Relaxed surfaces of MnVO4 (Imma)

Miller indices refer to the conventional cell with roughly a = 5.9 Å, b = 6.3 Å, c = 7.2 Å. A slab's termination, or an adsorbate's site, needn't be the most stable one. Unless it was free, the lattice is the bulk crystal's, which may come from another functional.

A (001) slab with OH added as an adsorbate (HMn12O49V12, net moment 1 μB), relaxed in r2SCAN+U with the first 24 atoms held:
74
Lattice="5.7843 0 0 0 12.4015 0 0 0 24.1873" pbc="T T F"
O 4.423 1.551 6.039
O 4.454 7.752 5.959
O 1.385 1.551 6.166
O 1.411 7.752 6.203
V 5.726 1.551 7.021
V 5.688 7.752 6.999
O 2.872 3.434 7.278
O 2.872 5.868 7.282
O 2.872 9.637 7.28
O 2.872 12.071 7.28
O 5.763 3.437 7.389
O 5.761 5.864 7.362
O 5.761 9.64 7.361
O 5.763 12.067 7.391
Mn 1.424 4.651 7.456
Mn 4.321 4.651 7.468
Mn 1.424 10.853 7.456
Mn 4.321 10.853 7.469
V 2.834 1.551 7.621
V 2.793 7.752 7.618
O 4.286 7.753 8.529
O 4.256 1.552 8.59
O 1.57 1.552 8.705
O 1.596 7.753 8.748
O 4.251 4.651 9.549
O 1.529 4.648 9.636
O 1.545 10.846 9.577
O 4.266 10.844 9.581
V 2.946 4.65 10.597
V 2.903 10.848 10.587
O 0.015 0.302 10.763
Mn 4.359 1.549 10.817
O 0.025 2.796 10.794
O 0.035 6.503 10.788
Mn 4.369 7.75 10.785
O 0.026 8.996 10.776
O 2.912 0.303 10.909
Mn 1.466 1.547 10.872
O 2.915 2.794 10.928
O 2.925 6.505 10.926
Mn 1.477 7.752 10.928
O 2.922 8.995 10.923
V 0.07 4.652 11.141
V 0.011 10.851 11.113
O 4.426 4.652 12.08
O 1.373 10.853 12.122
O 4.44 10.856 12.127
O 1.349 4.656 12.223
O 1.347 1.495 13.045
O 4.441 1.507 13.016
O 4.474 7.762 12.969
O 1.38 7.77 13.114
V 5.766 1.53 14.053
V 5.716 7.736 14.07
O 2.872 3.413 14.167
Mn 4.312 4.641 14.162
O 2.864 5.852 14.233
Mn 1.437 10.842 14.244
O 5.766 3.422 14.325
O 5.761 5.852 14.34
O 2.878 9.632 14.333
Mn 4.326 10.842 14.254
O 2.881 12.062 14.338
Mn 1.442 4.63 14.38
O 5.772 9.628 14.426
O 5.775 12.064 14.451
V 2.878 1.551 14.641
V 2.824 7.73 14.66
O 4.263 1.588 15.548
O 4.29 7.721 15.496
O 1.52 1.614 15.586
O 1.543 7.714 15.657
O 1.529 4.576 16.146
H 1.334 3.667 16.428

A (001) slab with O added as an adsorbate (Mn12O49V12), relaxed in r2SCAN+U with the first 24 atoms held:
73
Lattice="5.7843 0 0 0 12.4015 0 0 0 24.1873" pbc="T T F"
O 4.423 1.551 6.039
O 4.454 7.752 5.959
O 1.385 1.551 6.166
O 1.411 7.752 6.203
V 5.726 1.551 7.021
V 5.688 7.752 6.999
O 2.872 3.434 7.278
O 2.872 5.868 7.282
O 2.872 9.637 7.28
O 2.872 12.071 7.28
O 5.763 3.437 7.389
O 5.761 5.864 7.362
O 5.761 9.64 7.361
O 5.763 12.067 7.391
Mn 1.424 4.651 7.456
Mn 4.321 4.651 7.468
Mn 1.424 10.853 7.456
Mn 4.321 10.853 7.469
V 2.834 1.551 7.621
V 2.793 7.752 7.618
O 4.286 7.753 8.529
O 4.256 1.552 8.59
O 1.57 1.552 8.705
O 1.596 7.753 8.748
O 1.528 4.651 9.627
O 4.252 4.656 9.555
O 4.266 10.849 9.582
O 1.544 10.853 9.576
V 2.936 4.652 10.595
V 2.901 10.853 10.587
O 0.016 0.306 10.768
Mn 4.358 1.553 10.816
O 0.022 2.802 10.787
O 0.033 6.505 10.789
Mn 4.368 7.753 10.768
O 0.028 8.998 10.774
O 2.91 0.307 10.917
Mn 1.464 1.551 10.885
O 2.913 2.797 10.924
O 2.923 6.507 10.926
Mn 1.476 7.754 10.938
O 2.92 8.998 10.916
V 0.054 4.654 11.135
V 0.009 10.853 11.113
O 4.423 4.653 12.087
O 1.373 10.853 12.12
O 4.438 10.855 12.126
O 1.352 4.655 12.208
O 4.466 7.78 12.935
O 4.466 1.529 13.004
O 1.344 1.521 13.061
O 1.401 7.776 13.159
V 5.756 1.528 14.075
O 2.881 3.411 14.142
V 5.671 7.741 14.062
Mn 4.31 4.64 14.176
Mn 1.432 10.853 14.241
Mn 1.432 4.639 14.314
O 2.851 5.838 14.309
O 5.742 5.87 14.286
Mn 4.318 10.854 14.252
O 2.876 12.068 14.312
O 5.77 3.448 14.379
O 2.869 9.643 14.356
O 5.765 9.639 14.419
O 5.768 12.072 14.443
V 2.86 1.572 14.641
V 2.783 7.76 14.678
O 4.267 1.582 15.531
O 4.3 7.732 15.467
O 1.522 1.59 15.59
O 1.554 7.732 15.717
O 1.513 4.629 16.071

A (001) slab with O added as an adsorbate (Mn12O49V12), relaxed in r2SCAN+U with the first 24 atoms held:
73
Lattice="5.7843 0 0 0 12.4015 0 0 0 24.1873" pbc="T T F"
O 4.423 1.551 6.039
O 4.454 7.752 5.959
O 1.385 1.551 6.166
O 1.411 7.752 6.203
V 5.726 1.551 7.021
V 5.688 7.752 6.999
O 2.872 3.434 7.278
O 2.872 5.868 7.282
O 2.872 9.637 7.28
O 2.872 12.071 7.28
O 5.763 3.437 7.389
O 5.761 5.864 7.362
O 5.761 9.64 7.361
O 5.763 12.067 7.391
Mn 1.424 4.651 7.456
Mn 4.321 4.651 7.468
Mn 1.424 10.853 7.456
Mn 4.321 10.853 7.469
V 2.834 1.551 7.621
V 2.793 7.752 7.618
O 4.286 7.753 8.529
O 4.256 1.552 8.59
O 1.57 1.552 8.705
O 1.596 7.753 8.748
O 1.539 4.673 9.572
O 4.262 4.678 9.578
O 1.556 10.859 9.562
O 4.271 10.852 9.627
V 2.896 4.66 10.585
V 2.869 10.861 10.603
O 0.012 2.808 10.745
O 0.007 0.31 10.796
Mn 4.351 1.558 10.8
O 0.022 6.517 10.798
Mn 4.357 7.761 10.767
O 0.02 9.002 10.783
O 2.902 0.313 10.933
Mn 1.456 1.559 10.88
O 2.904 2.806 10.891
O 2.912 6.516 10.944
Mn 1.466 7.76 10.942
O 2.908 9.001 10.936
V 0.003 4.657 11.101
V 5.744 10.854 11.149
O 1.367 4.646 12.112
O 4.43 4.644 12.118
O 1.376 10.836 12.113
O 4.453 10.845 12.198
O 4.499 7.826 12.94
O 4.471 1.629 12.968
O 1.366 1.639 13.061
O 1.399 7.783 13.292
V 5.745 1.619 14.043
V 5.606 7.81 14.134
Mn 1.402 4.652 14.215
Mn 4.313 4.657 14.226
Mn 1.395 10.913 14.208
O 2.88 12.13 14.173
O 2.866 3.457 14.306
O 2.845 5.848 14.328
O 5.743 5.879 14.375
O 2.733 9.545 14.356
O 0.05 12.166 14.373
O 5.752 3.461 14.457
O 5.76 9.696 14.532
Mn 4.364 10.999 14.521
V 2.846 1.564 14.643
V 2.701 7.624 14.786
O 4.281 1.539 15.509
O 4.299 7.701 15.486
O 1.538 1.573 15.622
O 3.144 10.11 15.65
O 1.549 7.632 15.895

A (001) slab with O added as an adsorbate (Mn12O49V12, net moment 4 μB), relaxed in r2SCAN+U with the first 24 atoms held:
73
Lattice="5.7843 0 0 0 12.4015 0 0 0 24.1873" pbc="T T F"
O 4.423 1.551 6.039
O 4.454 7.752 5.959
O 1.385 1.551 6.166
O 1.411 7.752 6.203
V 5.726 1.551 7.021
V 5.688 7.752 6.999
O 2.872 3.434 7.278
O 2.872 5.868 7.282
O 2.872 9.637 7.28
O 2.872 12.071 7.28
O 5.763 3.437 7.389
O 5.761 5.864 7.362
O 5.761 9.64 7.361
O 5.763 12.067 7.391
Mn 1.424 4.651 7.456
Mn 4.321 4.651 7.468
Mn 1.424 10.853 7.456
Mn 4.321 10.853 7.469
V 2.834 1.551 7.621
V 2.793 7.752 7.618
O 4.286 7.753 8.529
O 4.256 1.552 8.59
O 1.57 1.552 8.705
O 1.596 7.753 8.748
O 1.538 4.652 9.599
O 4.252 4.654 9.567
O 1.544 10.845 9.592
O 4.263 10.844 9.591
V 2.924 4.652 10.597
V 2.906 10.848 10.599
O 0.005 0.301 10.781
Mn 1.461 1.55 10.834
Mn 4.352 1.552 10.809
O 0.013 2.788 10.783
O 0.021 6.511 10.792
Mn 4.36 7.748 10.838
O 0.013 9 10.803
O 2.915 0.306 10.926
O 2.916 2.788 10.919
O 2.919 6.51 10.929
Mn 1.467 7.751 10.885
O 2.919 8.996 10.947
V 0.065 4.65 11.142
V 0.019 10.853 11.136
O 1.384 4.645 12.127
O 4.438 4.646 12.119
O 1.382 10.861 12.144
O 4.443 10.861 12.145
O 1.323 1.536 12.952
O 1.341 7.747 13.011
O 4.427 7.691 13.182
O 4.399 1.604 13.325
V 0.181 1.555 14.124
V 0.095 7.725 14.112
Mn 4.365 4.645 14.195
O 2.865 5.821 14.348
O 2.946 9.627 14.344
Mn 1.499 10.846 14.278
Mn 4.388 10.847 14.263
O 0.097 3.482 14.433
O 2.897 3.457 14.417
O 0.048 9.622 14.438
O 0.053 12.067 14.445
O 2.951 12.064 14.419
O 0.066 5.841 14.466
V 2.976 7.745 14.708
V 3.051 1.554 14.787
Mn 1.497 4.651 14.865
O 1.47 1.568 15.517
O 1.512 7.737 15.547
O 4.247 7.718 15.719
O 4.197 1.572 15.903
O 1.521 4.662 16.389

A (001) slab with O added as an adsorbate (Mn12O49V12, net moment 2 μB), relaxed in r2SCAN+U with the first 24 atoms held:
73
Lattice="5.7843 0 0 0 12.4015 0 0 0 24.1873" pbc="T T F"
O 4.423 1.551 6.039
O 4.454 7.752 5.959
O 1.385 1.551 6.166
O 1.411 7.752 6.203
V 5.726 1.551 7.021
V 5.688 7.752 6.999
O 2.872 3.434 7.278
O 2.872 5.868 7.282
O 2.872 9.637 7.28
O 2.872 12.071 7.28
O 5.763 3.437 7.389
O 5.761 5.864 7.362
O 5.761 9.64 7.361
O 5.763 12.067 7.391
Mn 1.424 4.651 7.456
Mn 4.321 4.651 7.468
Mn 1.424 10.853 7.456
Mn 4.321 10.853 7.469
V 2.834 1.551 7.621
V 2.793 7.752 7.618
O 4.286 7.753 8.529
O 4.256 1.552 8.59
O 1.57 1.552 8.705
O 1.596 7.753 8.748
O 4.249 4.653 9.549
O 1.53 4.65 9.624
O 1.545 10.849 9.581
O 4.266 10.847 9.584
V 2.943 4.651 10.596
V 2.904 10.851 10.59
O 0.013 0.302 10.775
Mn 4.358 1.552 10.831
O 0.024 2.793 10.79
O 0.033 6.51 10.789
Mn 4.368 7.75 10.795
O 0.023 8.999 10.78
O 2.912 0.304 10.921
Mn 1.465 1.549 10.866
O 2.915 2.794 10.925
O 2.924 6.509 10.924
Mn 1.475 7.753 10.911
O 2.923 8.997 10.927
V 0.08 4.652 11.137
V 0.013 10.852 11.117
O 4.43 4.651 12.084
O 1.375 10.851 12.127
O 4.441 10.854 12.131
O 1.364 4.654 12.182
O 1.345 1.512 13.031
O 4.463 7.746 13.022
O 4.436 1.549 13.073
O 1.371 7.779 13.084
V 0.023 1.544 14.075
V 5.762 7.744 14.078
O 2.868 3.442 14.241
Mn 4.329 4.648 14.15
O 2.857 5.85 14.24
Mn 1.452 10.849 14.244
Mn 4.342 10.848 14.249
O 2.895 9.634 14.331
O 2.899 12.064 14.331
O 0.016 3.447 14.351
O 0.006 5.856 14.371
O 0.003 9.63 14.436
O 0.005 12.069 14.438
Mn 1.461 4.647 14.573
V 2.911 1.552 14.661
V 2.867 7.748 14.661
O 4.281 7.719 15.543
O 1.514 1.585 15.559
O 4.263 1.58 15.599
O 1.537 7.714 15.618
O 1.517 4.638 16.177

A (001) slab with O2H added as an adsorbate (HMn12O50V12, net moment 1 μB), relaxed in r2SCAN+U with the first 24 atoms held:
75
Lattice="5.7843 0 0 0 12.4015 0 0 0 24.1873" pbc="T T F"
O 4.423 1.551 6.039
O 4.454 7.752 5.959
O 1.385 1.551 6.166
O 1.411 7.752 6.203
V 5.726 1.551 7.021
V 5.688 7.752 6.999
O 2.872 3.434 7.278
O 2.872 5.868 7.282
O 2.872 9.637 7.28
O 2.872 12.071 7.28
O 5.763 3.437 7.389
O 5.761 5.864 7.362
O 5.761 9.64 7.361
O 5.763 12.067 7.391
Mn 1.424 4.651 7.456
Mn 4.321 4.651 7.468
Mn 1.424 10.853 7.456
Mn 4.321 10.853 7.469
V 2.834 1.551 7.621
V 2.793 7.752 7.618
O 4.286 7.753 8.529
O 4.256 1.552 8.59
O 1.57 1.552 8.705
O 1.596 7.753 8.748
O 1.53 4.66 9.624
O 4.253 4.66 9.553
O 1.544 10.861 9.581
O 4.265 10.862 9.583
V 2.939 4.657 10.596
V 2.904 10.859 10.59
O 0.02 0.309 10.785
Mn 4.361 1.556 10.821
O 0.028 2.801 10.782
O 0.026 6.513 10.8
Mn 4.363 7.758 10.804
O 0.018 9.006 10.762
O 2.914 0.31 10.93
Mn 1.469 1.555 10.89
O 2.917 2.8 10.92
O 2.921 6.513 10.931
Mn 1.471 7.76 10.891
O 2.918 9.003 10.909
V 0.064 4.653 11.133
V 0.013 10.856 11.118
O 4.428 4.644 12.081
O 1.374 10.847 12.128
O 4.441 10.851 12.131
O 1.362 4.645 12.197
O 4.463 1.564 13.017
O 1.351 7.835 13.035
O 4.437 7.825 13.039
O 1.369 1.557 13.082
V 0 7.791 14.049
V 5.762 1.583 14.078
O 2.898 5.912 14.15
Mn 4.33 4.679 14.162
O 2.883 3.472 14.276
O 5.782 5.898 14.294
Mn 1.45 10.871 14.253
Mn 4.337 10.872 14.255
O 2.892 12.083 14.319
O 5.774 3.465 14.369
Mn 1.451 4.687 14.362
O 2.893 9.649 14.363
O 0.001 12.088 14.425
O 0.002 9.653 14.471
V 2.867 1.583 14.664
V 2.901 7.749 14.658
O 4.282 1.584 15.544
O 1.533 1.589 15.615
O 1.513 7.681 15.585
O 4.27 7.711 15.578
O 1.622 4.755 16.195
H 0.766 6.289 16.788
O 0.572 5.33 16.879

A (001) slab with O2H added as an adsorbate (HMn12O50V12, net moment 1 μB), relaxed in r2SCAN+U with the first 24 atoms held:
75
Lattice="5.7843 0 0 0 12.4015 0 0 0 24.1873" pbc="T T F"
O 4.423 1.551 6.039
O 4.454 7.752 5.959
O 1.385 1.551 6.166
O 1.411 7.752 6.203
V 5.726 1.551 7.021
V 5.688 7.752 6.999
O 2.872 3.434 7.278
O 2.872 5.868 7.282
O 2.872 9.637 7.28
O 2.872 12.071 7.28
O 5.763 3.437 7.389
O 5.761 5.864 7.362
O 5.761 9.64 7.361
O 5.763 12.067 7.391
Mn 1.424 4.651 7.456
Mn 4.321 4.651 7.468
Mn 1.424 10.853 7.456
Mn 4.321 10.853 7.469
V 2.834 1.551 7.621
V 2.793 7.752 7.618
O 4.286 7.753 8.529
O 4.256 1.552 8.59
O 1.57 1.552 8.705
O 1.596 7.753 8.748
O 1.532 4.65 9.624
O 4.252 4.651 9.559
O 1.544 10.849 9.576
O 4.265 10.849 9.581
V 2.933 4.649 10.598
V 2.902 10.85 10.588
O 0.017 0.302 10.77
Mn 4.359 1.549 10.813
O 0.024 2.796 10.787
O 0.029 6.503 10.788
Mn 4.365 7.75 10.779
O 0.022 8.997 10.767
O 2.911 0.303 10.918
Mn 1.466 1.548 10.89
O 2.914 2.794 10.927
O 2.921 6.506 10.928
Mn 1.473 7.752 10.914
O 2.92 8.995 10.916
V 0.05 4.649 11.137
V 0.009 10.851 11.112
O 4.427 4.648 12.09
O 1.371 10.846 12.122
O 4.439 10.849 12.127
O 1.35 4.648 12.208
O 4.462 1.528 12.994
O 4.467 7.783 12.974
O 1.358 1.522 13.076
O 1.367 7.792 13.097
V 5.744 1.554 14.069
V 5.723 7.746 14.059
O 2.874 3.429 14.189
Mn 4.313 4.65 14.192
O 2.862 5.878 14.159
Mn 1.432 10.851 14.242
Mn 1.455 4.653 14.332
O 5.765 5.867 14.339
O 2.876 9.633 14.34
Mn 4.325 10.851 14.25
O 2.878 12.061 14.32
O 5.769 3.442 14.365
O 5.77 9.629 14.448
O 5.771 12.067 14.434
V 2.851 1.56 14.646
V 2.834 7.747 14.64
O 4.275 1.576 15.521
O 4.276 7.698 15.506
O 1.532 1.579 15.612
O 1.552 7.687 15.648
O 1.542 4.638 16.162
O 2.828 4.848 16.672
H 2.785 5.785 16.935

A (001) slab with O2H added as an adsorbate (HMn12O50V12, net moment 1 μB), relaxed in r2SCAN+U with the first 24 atoms held:
75
Lattice="5.7843 0 0 0 12.4015 0 0 0 24.1873" pbc="T T F"
O 4.423 1.551 6.039
O 4.454 7.752 5.959
O 1.385 1.551 6.166
O 1.411 7.752 6.203
V 5.726 1.551 7.021
V 5.688 7.752 6.999
O 2.872 3.434 7.278
O 2.872 5.868 7.282
O 2.872 9.637 7.28
O 2.872 12.071 7.28
O 5.763 3.437 7.389
O 5.761 5.864 7.362
O 5.761 9.64 7.361
O 5.763 12.067 7.391
Mn 1.424 4.651 7.456
Mn 4.321 4.651 7.468
Mn 1.424 10.853 7.456
Mn 4.321 10.853 7.469
V 2.834 1.551 7.621
V 2.793 7.752 7.618
O 4.286 7.753 8.529
O 4.256 1.552 8.59
O 1.57 1.552 8.705
O 1.596 7.753 8.748
O 1.53 4.642 9.625
O 4.253 4.646 9.554
O 1.545 10.841 9.579
O 4.266 10.836 9.583
V 2.939 4.647 10.595
V 2.903 10.845 10.589
O 0.013 0.298 10.759
Mn 4.356 1.546 10.822
O 0.021 2.792 10.801
O 0.035 6.502 10.781
Mn 4.37 7.747 10.781
O 0.028 8.993 10.785
O 2.91 0.3 10.904
Mn 1.464 1.544 10.864
O 2.913 2.791 10.93
O 2.925 6.504 10.919
Mn 1.477 7.748 10.932
O 2.923 8.992 10.931
V 0.063 4.651 11.135
V 0.011 10.849 11.117
O 4.426 4.658 12.082
O 1.374 10.855 12.126
O 4.44 10.857 12.131
O 1.36 4.662 12.2
O 1.343 1.47 13.028
O 4.43 1.48 13.038
O 4.484 7.739 12.969
O 1.391 7.743 13.136
V 5.783 1.514 14.045
V 5.713 7.724 14.078
O 2.886 3.395 14.155
Mn 4.321 4.623 14.167
Mn 1.443 10.834 14.249
O 5.776 3.404 14.29
O 2.874 5.831 14.287
O 2.882 9.622 14.331
Mn 4.329 10.834 14.258
Mn 1.44 4.62 14.36
O 5.763 5.837 14.37
O 5.777 9.617 14.42
O 2.886 12.056 14.359
O 5.78 12.053 14.466
V 2.895 1.552 14.654
V 2.823 7.721 14.675
O 4.302 7.722 15.499
O 1.505 1.614 15.577
O 4.26 1.593 15.578
O 1.555 7.716 15.683
O 1.591 4.572 16.191
H 0.695 3.075 16.819
O 0.514 4.036 16.872

A (001) slab with OH added as an adsorbate (HMn12O49V12, net moment 1 μB), relaxed in r2SCAN+U with the first 24 atoms held:
74
Lattice="5.7843 0 0 0 12.4015 0 0 0 24.1873" pbc="T T F"
O 4.423 1.551 6.039
O 4.454 7.752 5.959
O 1.385 1.551 6.166
O 1.411 7.752 6.203
V 5.726 1.551 7.021
V 5.688 7.752 6.999
O 2.872 3.434 7.278
O 2.872 5.868 7.282
O 2.872 9.637 7.28
O 2.872 12.071 7.28
O 5.763 3.437 7.389
O 5.761 5.864 7.362
O 5.761 9.64 7.361
O 5.763 12.067 7.391
Mn 1.424 4.651 7.456
Mn 4.321 4.651 7.468
Mn 1.424 10.853 7.456
Mn 4.321 10.853 7.469
V 2.834 1.551 7.621
V 2.793 7.752 7.618
O 4.286 7.753 8.529
O 4.256 1.552 8.59
O 1.57 1.552 8.705
O 1.596 7.753 8.748
O 1.554 4.649 9.544
O 4.276 4.651 9.639
O 1.54 10.845 9.576
O 4.262 10.844 9.583
V 2.854 4.65 10.596
V 2.897 10.848 10.588
O 0.014 0.302 10.763
Mn 4.349 1.547 10.796
O 0.004 2.797 10.792
O 0.011 6.502 10.787
Mn 4.356 7.751 10.781
O 0.02 8.996 10.777
O 2.904 0.304 10.909
Mn 1.457 1.549 10.89
O 2.901 2.794 10.927
O 2.908 6.504 10.926
Mn 1.463 7.749 10.931
O 2.912 8.995 10.923
V 5.731 4.651 11.14
V 0.007 10.851 11.114
O 1.381 4.654 12.075
O 1.37 10.854 12.123
O 4.436 10.856 12.129
O 4.457 4.654 12.227
O 4.472 1.494 12.973
O 4.485 7.771 12.963
O 1.377 1.509 13.092
O 1.393 7.761 13.123
V 5.733 1.53 14.055
V 5.717 7.736 14.069
O 2.897 3.414 14.171
Mn 1.459 4.643 14.156
O 2.902 5.853 14.23
Mn 1.441 10.843 14.247
O 0.004 3.423 14.326
O 0.007 5.854 14.34
O 2.883 9.631 14.337
Mn 4.33 10.842 14.255
O 2.884 12.063 14.346
Mn 4.33 4.631 14.386
O 5.778 9.629 14.428
O 5.776 12.065 14.45
V 2.84 1.553 14.647
V 2.835 7.73 14.664
O 4.29 1.611 15.51
O 4.31 7.718 15.491
O 1.548 1.595 15.638
O 1.566 7.713 15.672
O 4.243 4.575 16.152
H 4.448 3.668 16.433

A (001) slab with O added as an adsorbate (Mn12O49V12, net moment 4 μB), relaxed in r2SCAN+U with the first 24 atoms held:
73
Lattice="5.7843 0 0 0 12.4015 0 0 0 24.1873" pbc="T T F"
O 4.423 1.551 6.039
O 4.454 7.752 5.959
O 1.385 1.551 6.166
O 1.411 7.752 6.203
V 5.726 1.551 7.021
V 5.688 7.752 6.999
O 2.872 3.434 7.278
O 2.872 5.868 7.282
O 2.872 9.637 7.28
O 2.872 12.071 7.28
O 5.763 3.437 7.389
O 5.761 5.864 7.362
O 5.761 9.64 7.361
O 5.763 12.067 7.391
Mn 1.424 4.651 7.456
Mn 4.321 4.651 7.468
Mn 1.424 10.853 7.456
Mn 4.321 10.853 7.469
V 2.834 1.551 7.621
V 2.793 7.752 7.618
O 4.286 7.753 8.529
O 4.256 1.552 8.59
O 1.57 1.552 8.705
O 1.596 7.753 8.748
O 1.552 4.652 9.562
O 4.266 4.652 9.594
O 1.542 10.849 9.584
O 4.262 10.849 9.594
V 2.881 4.653 10.593
V 2.896 10.849 10.597
O 0.02 0.302 10.787
Mn 4.352 1.551 10.782
O 0.013 2.789 10.779
O 0.015 6.512 10.781
Mn 4.357 7.752 10.766
O 0.023 9 10.795
O 2.902 0.306 10.929
Mn 1.461 1.554 10.891
O 2.902 2.79 10.918
O 2.91 6.511 10.921
Mn 1.465 7.747 10.931
O 2.909 8.997 10.937
V 5.743 4.652 11.133
V 0.003 10.851 11.13
O 4.426 4.648 12.116
O 1.372 4.651 12.111
O 1.37 10.853 12.136
O 4.429 10.857 12.142
O 4.48 1.548 12.944
O 4.48 7.752 12.947
O 1.399 7.685 13.239
O 1.402 1.616 13.262
V 5.633 1.567 14.102
V 5.64 7.736 14.098
Mn 1.432 4.651 14.186
Mn 1.416 10.852 14.254
Mn 4.304 10.853 14.269
O 2.924 3.477 14.382
O 5.711 3.476 14.441
O 2.924 5.824 14.374
O 5.71 5.828 14.438
O 2.854 9.63 14.371
O 5.752 9.626 14.423
O 2.854 12.075 14.378
O 5.753 12.076 14.429
V 2.769 1.562 14.737
V 2.775 7.742 14.726
Mn 4.308 4.651 14.889
O 4.325 1.57 15.497
O 4.318 7.731 15.497
O 1.598 1.59 15.831
O 1.586 7.713 15.805
O 4.278 4.655 16.401

A (001) slab with O added as an adsorbate (Mn12O49V12, net moment 2 μB), relaxed in r2SCAN+U with the first 24 atoms held:
73
Lattice="5.7843 0 0 0 12.4015 0 0 0 24.1873" pbc="T T F"
O 4.423 1.551 6.039
O 4.454 7.752 5.959
O 1.385 1.551 6.166
O 1.411 7.752 6.203
V 5.726 1.551 7.021
V 5.688 7.752 6.999
O 2.872 3.434 7.278
O 2.872 5.868 7.282
O 2.872 9.637 7.28
O 2.872 12.071 7.28
O 5.763 3.437 7.389
O 5.761 5.864 7.362
O 5.761 9.64 7.361
O 5.763 12.067 7.391
Mn 1.424 4.651 7.456
Mn 4.321 4.651 7.468
Mn 1.424 10.853 7.456
Mn 4.321 10.853 7.469
V 2.834 1.551 7.621
V 2.793 7.752 7.618
O 4.286 7.753 8.529
O 4.256 1.552 8.59
O 1.57 1.552 8.705
O 1.596 7.753 8.748
O 1.555 4.652 9.55
O 4.272 4.654 9.613
O 1.54 10.85 9.581
O 4.261 10.847 9.588
V 2.867 4.651 10.594
V 2.896 10.851 10.592
O 0.017 0.301 10.78
Mn 4.352 1.549 10.793
O 0.008 2.792 10.783
O 0.013 6.511 10.785
Mn 4.356 7.753 10.758
O 0.022 8.999 10.784
O 2.904 0.304 10.925
Mn 1.459 1.552 10.898
O 2.903 2.793 10.921
O 2.909 6.51 10.924
Mn 1.464 7.748 10.933
O 2.909 8.996 10.929
V 5.73 4.651 11.134
V 0.004 10.852 11.122
O 1.376 4.652 12.091
O 1.369 10.85 12.13
O 4.432 10.852 12.136
O 4.436 4.65 12.157
O 4.475 7.782 12.938
O 4.485 1.535 12.967
O 1.396 1.573 13.155
O 1.39 7.726 13.225
V 5.705 1.565 14.081
V 5.633 7.761 14.09
Mn 1.437 4.648 14.159
Mn 1.423 10.853 14.248
O 2.938 3.465 14.252
O 5.716 5.829 14.348
O 2.879 5.859 14.342
Mn 4.312 10.854 14.258
O 2.866 12.069 14.339
O 5.773 3.434 14.424
O 2.86 9.636 14.376
O 5.755 9.635 14.426
O 5.763 12.074 14.434
V 2.826 1.546 14.676
Mn 4.308 4.647 14.671
V 2.756 7.741 14.722
O 4.305 1.573 15.502
O 4.31 7.723 15.482
O 1.582 1.587 15.707
O 1.56 7.733 15.794
O 4.266 4.65 16.254

A (001) slab with O2H added as an adsorbate (HMn12O50V12, net moment 1 μB), relaxed in r2SCAN+U with the first 24 atoms held:
75
Lattice="5.7843 0 0 0 12.4015 0 0 0 24.1873" pbc="T T F"
O 4.423 1.551 6.039
O 4.454 7.752 5.959
O 1.385 1.551 6.166
O 1.411 7.752 6.203
V 5.726 1.551 7.021
V 5.688 7.752 6.999
O 2.872 3.434 7.278
O 2.872 5.868 7.282
O 2.872 9.637 7.28
O 2.872 12.071 7.28
O 5.763 3.437 7.389
O 5.761 5.864 7.362
O 5.761 9.64 7.361
O 5.763 12.067 7.391
Mn 1.424 4.651 7.456
Mn 4.321 4.651 7.468
Mn 1.424 10.853 7.456
Mn 4.321 10.853 7.469
V 2.834 1.551 7.621
V 2.793 7.752 7.618
O 4.286 7.753 8.529
O 4.256 1.552 8.59
O 1.57 1.552 8.705
O 1.596 7.753 8.748
O 1.552 4.656 9.551
O 4.275 4.655 9.628
O 1.542 10.856 9.577
O 4.263 10.856 9.584
V 2.862 4.652 10.596
V 2.897 10.854 10.589
O 0.017 0.304 10.781
Mn 4.352 1.551 10.797
O 0.009 2.798 10.781
O 0.011 6.506 10.797
Mn 4.356 7.754 10.772
O 0.02 9 10.764
O 2.907 0.306 10.926
Mn 1.46 1.552 10.906
O 2.904 2.796 10.921
O 2.91 6.508 10.931
Mn 1.464 7.753 10.919
O 2.912 8.998 10.909
V 5.741 4.649 11.136
V 0.007 10.852 11.118
O 1.382 4.644 12.081
O 1.371 10.844 12.125
O 4.437 10.847 12.132
O 4.447 4.64 12.204
O 4.483 1.546 12.969
O 4.471 7.823 12.964
O 1.391 1.554 13.13
O 1.385 7.806 13.114
V 5.719 1.566 14.074
V 5.717 7.78 14.05
Mn 1.45 4.669 14.166
O 2.886 5.895 14.18
O 2.891 3.461 14.282
O 5.779 5.887 14.294
Mn 1.442 10.861 14.25
Mn 4.326 10.862 14.259
O 2.881 12.074 14.329
O 0.005 3.453 14.366
Mn 4.335 4.669 14.365
O 2.883 9.641 14.37
O 5.776 12.078 14.422
O 5.774 9.644 14.461
V 2.832 1.573 14.673
V 2.835 7.739 14.668
O 4.306 1.577 15.499
O 4.309 7.692 15.511
O 1.56 1.575 15.68
O 1.557 7.699 15.673
O 4.209 4.713 16.194
H 5.237 6.121 16.828
O 5.345 5.151 16.854
